Relaxed surfaces of Mn3N (P6322)

Miller indices refer to the conventional cell with roughly a = 4.6 Å, c = 4.3 Å. A slab's termination, or an adsorbate's site, needn't be the most stable one. Unless it was free, the lattice is the bulk crystal's, which may come from another functional.

A (11-21) slab with H added as an adsorbate (1 H, 48 Mn and 16 N atoms, net moment 0.7 μB), relaxed in RPBE with the first 33 atoms held:
65
Lattice="8.3707 0 0 0 10.0765 0 0 0 22.6552" pbc="T T F"
N 7.083 9.908 6.1
Mn 2.768 3.223 6.73
Mn 6.948 8.185 6.709
N 1.406 1.771 6.827
Mn 5.442 3.189 6.828
Mn 1.264 8.209 6.807
Mn 4.242 8.189 6.834
Mn 0.126 3.191 6.894
N 5.567 6.796 6.851
Mn 0.045 0.436 7.141
Mn 5.611 0.357 7.076
Mn 1.412 5.381 7.083
Mn 2.746 0.485 7.249
Mn 4.221 5.419 7.307
Mn 6.945 5.531 7.264
N 6.98 3.727 7.91
N 2.793 8.781 7.925
Mn 4.143 2.021 8.821
Mn 1.438 2.071 8.798
Mn 0.011 7.1 8.823
Mn 2.758 7.09 8.826
Mn 5.503 7.158 8.844
Mn 7.058 2.03 8.905
N 5.568 0.717 9
N 1.38 5.72 9.023
Mn 5.628 4.338 9.24
Mn 1.387 9.441 9.219
Mn 2.81 4.426 9.255
Mn 8.324 4.355 9.329
Mn 4.177 9.397 9.28
Mn 6.987 9.467 9.26
N 2.794 2.671 10.091
N 6.98 7.692 10.064
Mn 4.132 6.01 10.824
Mn 2.8 0.9 10.896
Mn 5.57 0.921 10.939
Mn 8.368 0.969 10.875
Mn 7.002 5.939 10.901
Mn 1.449 6.02 10.917
N 5.565 4.651 11.126
N 1.385 9.649 11.152
Mn 1.315 3.218 11.315
Mn 4.206 3.258 11.323
Mn 6.946 3.279 11.341
Mn 2.863 8.325 11.266
Mn 8.333 8.346 11.318
Mn 5.627 8.282 11.366
N 6.982 1.583 12.228
N 2.786 6.63 12.271
Mn 2.773 4.816 12.889
Mn 0.025 4.917 12.881
Mn 6.937 9.878 12.901
Mn 4.24 9.92 13.023
Mn 5.584 4.99 13.059
Mn 1.423 9.997 13.078
Mn 0.069 2.16 13.316
N 1.399 3.549 13.317
Mn 1.249 7.177 13.313
Mn 4.314 7.168 13.271
N 5.606 8.575 13.331
Mn 2.779 2.163 13.447
Mn 5.461 2.156 13.357
Mn 6.975 7.169 13.406
N 2.892 0.437 14.055
H 8.324 6.41 14.278

A (11-21) slab with H added as an adsorbate (1 H, 48 Mn and 16 N atoms, net moment 0.2 μB), relaxed in RPBE with the first 33 atoms held:
65
Lattice="8.3707 0 0 0 10.0765 0 0 0 22.6552" pbc="T T F"
N 7.083 9.908 6.1
Mn 2.768 3.223 6.73
Mn 6.948 8.185 6.709
N 1.406 1.771 6.827
Mn 5.442 3.189 6.828
Mn 1.264 8.209 6.807
Mn 4.242 8.189 6.834
Mn 0.126 3.191 6.894
N 5.567 6.796 6.851
Mn 0.045 0.436 7.141
Mn 5.611 0.357 7.076
Mn 1.412 5.381 7.083
Mn 2.746 0.485 7.249
Mn 4.221 5.419 7.307
Mn 6.945 5.531 7.264
N 6.98 3.727 7.91
N 2.793 8.781 7.925
Mn 4.143 2.021 8.821
Mn 1.438 2.071 8.798
Mn 0.011 7.1 8.823
Mn 2.758 7.09 8.826
Mn 5.503 7.158 8.844
Mn 7.058 2.03 8.905
N 5.568 0.717 9
N 1.38 5.72 9.023
Mn 5.628 4.338 9.24
Mn 1.387 9.441 9.219
Mn 2.81 4.426 9.255
Mn 8.324 4.355 9.329
Mn 4.177 9.397 9.28
Mn 6.987 9.467 9.26
N 2.794 2.671 10.091
N 6.98 7.692 10.064
Mn 4.135 6.014 10.823
Mn 2.8 0.897 10.893
Mn 5.576 0.926 10.935
Mn 8.362 0.97 10.876
Mn 6.995 5.941 10.913
Mn 1.454 6.007 10.918
N 5.567 4.647 11.144
N 1.383 9.648 11.157
Mn 1.345 3.231 11.334
Mn 4.198 3.26 11.322
Mn 6.956 3.28 11.336
Mn 2.876 8.336 11.259
Mn 8.325 8.346 11.331
Mn 5.609 8.28 11.36
N 6.983 1.586 12.234
N 2.785 6.646 12.23
Mn 0.033 4.951 12.863
Mn 6.928 9.878 12.912
Mn 2.788 4.852 12.969
Mn 5.554 4.965 13.047
Mn 4.229 9.932 13.018
Mn 1.424 10.014 13.079
Mn 0.064 2.175 13.322
N 1.385 3.577 13.304
Mn 4.322 7.137 13.271
Mn 1.238 7.183 13.313
N 5.575 8.589 13.319
Mn 5.45 2.149 13.353
Mn 2.764 2.187 13.444
Mn 6.941 7.138 13.402
N 2.893 0.464 14.057
H 4.142 5.434 14.119

A (11-21) slab with OH added as an adsorbate (1 H, 48 Mn, 16 N and 1 O atoms, net moment 1 μB), relaxed in RPBE with the first 33 atoms held:
66
Lattice="8.3707 0 0 0 10.0765 0 0 0 22.6552" pbc="T T F"
N 7.083 9.908 6.1
Mn 2.768 3.223 6.73
Mn 6.948 8.185 6.709
N 1.406 1.771 6.827
Mn 5.442 3.189 6.828
Mn 1.264 8.209 6.807
Mn 4.242 8.189 6.834
Mn 0.126 3.191 6.894
N 5.567 6.796 6.851
Mn 0.045 0.436 7.141
Mn 5.611 0.357 7.076
Mn 1.412 5.381 7.083
Mn 2.746 0.485 7.249
Mn 4.221 5.419 7.307
Mn 6.945 5.531 7.264
N 6.98 3.727 7.91
N 2.793 8.781 7.925
Mn 4.143 2.021 8.821
Mn 1.438 2.071 8.798
Mn 0.011 7.1 8.823
Mn 2.758 7.09 8.826
Mn 5.503 7.158 8.844
Mn 7.058 2.03 8.905
N 5.568 0.717 9
N 1.38 5.72 9.023
Mn 5.628 4.338 9.24
Mn 1.387 9.441 9.219
Mn 2.81 4.426 9.255
Mn 8.324 4.355 9.329
Mn 4.177 9.397 9.28
Mn 6.987 9.467 9.26
N 2.794 2.671 10.091
N 6.98 7.692 10.064
Mn 4.128 6.011 10.834
Mn 2.805 0.894 10.892
Mn 5.565 0.927 10.933
Mn 8.365 0.965 10.876
Mn 1.435 6.049 10.925
Mn 6.97 5.952 10.911
N 5.559 4.644 11.124
N 1.385 9.641 11.152
Mn 1.322 3.178 11.298
Mn 4.204 3.258 11.32
Mn 6.936 3.281 11.322
Mn 2.885 8.339 11.263
Mn 8.333 8.335 11.336
Mn 5.634 8.267 11.381
N 6.978 1.599 12.221
N 2.783 6.633 12.263
Mn 0.039 4.884 12.765
Mn 2.778 4.812 12.884
Mn 6.905 9.899 12.886
Mn 4.229 9.929 13.012
Mn 5.593 5.002 13.06
Mn 1.436 10.01 13.072
Mn 0.061 2.159 13.318
Mn 5.449 2.167 13.345
N 1.396 3.545 13.291
Mn 4.304 7.179 13.272
N 5.595 8.592 13.332
Mn 2.776 2.17 13.427
Mn 1.313 7.161 13.43
Mn 6.994 7.161 13.447
N 2.903 0.459 14.064
O 0.018 7.136 14.92
H 0.036 7.943 15.464

A (11-21) slab with OH added as an adsorbate (1 H, 48 Mn, 16 N and 1 O atoms, net moment 0.4 μB), relaxed in RPBE with the first 33 atoms held:
66
Lattice="8.3707 0 0 0 10.0765 0 0 0 22.6552" pbc="T T F"
N 7.083 9.908 6.1
Mn 2.768 3.223 6.73
Mn 6.948 8.185 6.709
N 1.406 1.771 6.827
Mn 5.442 3.189 6.828
Mn 1.264 8.209 6.807
Mn 4.242 8.189 6.834
Mn 0.126 3.191 6.894
N 5.567 6.796 6.851
Mn 0.045 0.436 7.141
Mn 5.611 0.357 7.076
Mn 1.412 5.381 7.083
Mn 2.746 0.485 7.249
Mn 4.221 5.419 7.307
Mn 6.945 5.531 7.264
N 6.98 3.727 7.91
N 2.793 8.781 7.925
Mn 4.143 2.021 8.821
Mn 1.438 2.071 8.798
Mn 0.011 7.1 8.823
Mn 2.758 7.09 8.826
Mn 5.503 7.158 8.844
Mn 7.058 2.03 8.905
N 5.568 0.717 9
N 1.38 5.72 9.023
Mn 5.628 4.338 9.24
Mn 1.387 9.441 9.219
Mn 2.81 4.426 9.255
Mn 8.324 4.355 9.329
Mn 4.177 9.397 9.28
Mn 6.987 9.467 9.26
N 2.794 2.671 10.091
N 6.98 7.692 10.064
Mn 4.145 6.012 10.809
Mn 2.792 0.903 10.892
Mn 5.568 0.924 10.94
Mn 0.001 0.974 10.877
Mn 7.002 5.945 10.908
Mn 1.426 6.029 10.921
N 5.568 4.649 11.122
N 1.38 9.647 11.151
Mn 1.312 3.229 11.323
Mn 4.216 3.249 11.311
Mn 6.962 3.287 11.345
Mn 2.862 8.335 11.265
Mn 8.332 8.334 11.336
Mn 5.636 8.276 11.379
N 6.99 1.59 12.22
N 2.812 6.622 12.207
Mn 2.785 4.813 12.87
Mn 0.016 4.899 12.924
Mn 6.924 9.89 12.913
Mn 5.535 4.979 13.049
Mn 4.232 9.923 13.014
Mn 1.448 10.005 13.079
Mn 0.076 2.149 13.321
N 1.42 3.532 13.325
Mn 1.352 7.174 13.347
Mn 4.291 7.176 13.271
N 5.584 8.589 13.335
Mn 2.803 2.175 13.436
Mn 5.476 2.161 13.366
Mn 6.916 7.161 13.423
N 2.909 0.465 14.069
O 8.359 6.344 14.58
H 8.368 6.123 15.524

A (11-21) slab (48 Mn and 16 N atoms), relaxed in RPBE with the first 33 atoms held:
64
Lattice="8.3707 0 0 0 10.0765 0 0 0 22.6552" pbc="T T F"
N 7.083 9.908 6.1
Mn 2.768 3.223 6.73
Mn 6.948 8.185 6.709
N 1.406 1.771 6.827
Mn 5.442 3.189 6.828
Mn 1.264 8.209 6.807
Mn 4.242 8.189 6.834
Mn 0.126 3.191 6.894
N 5.567 6.796 6.851
Mn 0.045 0.436 7.141
Mn 5.611 0.357 7.076
Mn 1.412 5.381 7.083
Mn 2.746 0.485 7.249
Mn 4.221 5.419 7.307
Mn 6.945 5.531 7.264
N 6.98 3.727 7.91
N 2.793 8.781 7.925
Mn 4.143 2.021 8.821
Mn 1.438 2.071 8.798
Mn 0.011 7.1 8.823
Mn 2.758 7.09 8.826
Mn 5.503 7.158 8.844
Mn 7.058 2.03 8.905
N 5.568 0.717 9
N 1.38 5.72 9.023
Mn 5.628 4.338 9.24
Mn 1.387 9.441 9.219
Mn 2.81 4.426 9.255
Mn 8.324 4.355 9.329
Mn 4.177 9.397 9.28
Mn 6.987 9.467 9.26
N 2.794 2.671 10.091
N 6.98 7.692 10.064
Mn 4.139 6.011 10.825
Mn 2.8 0.898 10.897
Mn 5.573 0.924 10.936
Mn 8.362 0.966 10.875
Mn 6.994 5.939 10.905
Mn 1.443 6.027 10.914
N 5.566 4.643 11.132
N 1.383 9.647 11.156
Mn 1.317 3.207 11.31
Mn 4.195 3.264 11.334
Mn 6.943 3.273 11.328
Mn 2.875 8.335 11.251
Mn 8.328 8.343 11.333
Mn 5.625 8.294 11.357
N 6.977 1.583 12.232
N 2.796 6.638 12.245
Mn 0.035 4.946 12.847
Mn 2.758 4.832 12.889
Mn 6.932 9.878 12.903
Mn 4.231 9.928 13.014
Mn 5.596 4.982 13.071
Mn 1.423 10.007 13.079
Mn 0.058 2.174 13.317
Mn 5.45 2.154 13.35
N 1.38 3.567 13.303
Mn 1.255 7.176 13.327
Mn 4.314 7.171 13.258
N 5.593 8.592 13.326
Mn 2.763 2.179 13.447
Mn 6.956 7.141 13.425
N 2.894 0.454 14.054

A (11-21) slab with N added as an adsorbate (48 Mn and 17 N atoms, net moment 3.8 μB), relaxed in RPBE with the first 33 atoms held:
65
Lattice="8.3707 0 0 0 10.0765 0 0 0 22.6552" pbc="T T F"
N 7.083 9.908 6.1
Mn 2.768 3.223 6.73
Mn 6.948 8.185 6.709
N 1.406 1.771 6.827
Mn 5.442 3.189 6.828
Mn 1.264 8.209 6.807
Mn 4.242 8.189 6.834
Mn 0.126 3.191 6.894
N 5.567 6.796 6.851
Mn 0.045 0.436 7.141
Mn 5.611 0.357 7.076
Mn 1.412 5.381 7.083
Mn 2.746 0.485 7.249
Mn 4.221 5.419 7.307
Mn 6.945 5.531 7.264
N 6.98 3.727 7.91
N 2.793 8.781 7.925
Mn 4.143 2.021 8.821
Mn 1.438 2.071 8.798
Mn 0.011 7.1 8.823
Mn 2.758 7.09 8.826
Mn 5.503 7.158 8.844
Mn 7.058 2.03 8.905
N 5.568 0.717 9
N 1.38 5.72 9.023
Mn 5.628 4.338 9.24
Mn 1.387 9.441 9.219
Mn 2.81 4.426 9.255
Mn 8.324 4.355 9.329
Mn 4.177 9.397 9.28
Mn 6.987 9.467 9.26
N 2.794 2.671 10.091
N 6.98 7.692 10.064
Mn 4.143 6.017 10.827
Mn 0.002 0.947 10.879
Mn 5.592 0.903 10.941
Mn 6.989 5.944 10.918
Mn 1.435 6.036 10.92
Mn 2.789 0.931 10.953
N 5.581 4.653 11.111
N 1.392 9.629 11.153
Mn 1.311 3.18 11.297
Mn 4.218 3.245 11.342
Mn 6.944 3.246 11.312
Mn 2.874 8.331 11.256
Mn 8.324 8.342 11.342
Mn 5.621 8.288 11.363
N 6.985 1.546 12.242
N 2.783 6.607 12.243
Mn 0.01 4.932 12.837
Mn 6.959 9.846 12.94
Mn 2.761 4.821 13.001
Mn 4.229 9.937 13.013
Mn 5.564 4.931 13.067
Mn 1.47 10.007 13.094
Mn 4.296 7.187 13.242
Mn 0.057 2.131 13.33
Mn 5.489 2.126 13.324
Mn 2.781 2.237 13.26
N 1.338 3.533 13.267
Mn 1.253 7.164 13.342
N 5.582 8.585 13.335
N 4.19 3.521 13.356
Mn 6.929 7.109 13.417
N 2.916 0.615 14.038

A (11-21) slab (48 Mn and 16 N atoms, net moment 4.1 μB), relaxed in RPBE with the first 33 atoms held:
64
Lattice="8.3707 0 0 0 10.0765 0 0 0 22.6552" pbc="T T F"
N 7.083 9.908 6.1
Mn 2.768 3.223 6.73
Mn 6.948 8.185 6.709
N 1.406 1.771 6.827
Mn 5.442 3.189 6.828
Mn 1.264 8.209 6.807
Mn 4.242 8.189 6.834
Mn 0.126 3.191 6.894
N 5.567 6.796 6.851
Mn 0.045 0.436 7.141
Mn 5.611 0.357 7.076
Mn 1.412 5.381 7.083
Mn 2.746 0.485 7.249
Mn 4.221 5.419 7.307
Mn 6.945 5.531 7.264
N 6.98 3.727 7.91
N 2.793 8.781 7.925
Mn 4.143 2.021 8.821
Mn 1.438 2.071 8.798
Mn 0.011 7.1 8.823
Mn 2.758 7.09 8.826
Mn 5.503 7.158 8.844
Mn 7.058 2.03 8.905
N 5.568 0.717 9
N 1.38 5.72 9.023
Mn 5.628 4.338 9.24
Mn 1.387 9.441 9.219
Mn 2.81 4.426 9.255
Mn 8.324 4.355 9.329
Mn 4.177 9.397 9.28
Mn 6.987 9.467 9.26
N 2.794 2.671 10.091
N 6.98 7.692 10.064
Mn 4.15 6.012 10.819
Mn 2.777 0.926 10.941
Mn 5.562 0.925 10.936
Mn 8.366 0.97 10.896
Mn 7.016 5.937 10.91
Mn 1.447 6.021 10.915
N 5.577 4.653 11.129
Mn 2.872 8.33 11.248
N 1.383 9.634 11.15
Mn 1.323 3.21 11.287
Mn 4.202 3.279 11.287
Mn 6.941 3.276 11.338
Mn 8.317 8.332 11.344
Mn 5.624 8.301 11.365
N 6.966 1.592 12.244
N 2.805 6.625 12.238
Mn 0.062 4.896 12.843
Mn 2.785 4.808 12.898
Mn 6.915 9.894 12.926
Mn 4.21 9.93 13.044
Mn 5.617 4.988 13.061
Mn 1.426 9.932 13.09
Mn 2.766 2.107 13.342
Mn 0.053 2.166 13.339
Mn 5.365 2.178 13.306
N 1.456 3.484 13.334
Mn 1.263 7.152 13.315
Mn 4.314 7.173 13.258
N 5.593 8.589 13.335
Mn 6.956 7.129 13.429
N 2.842 0.409 14.084
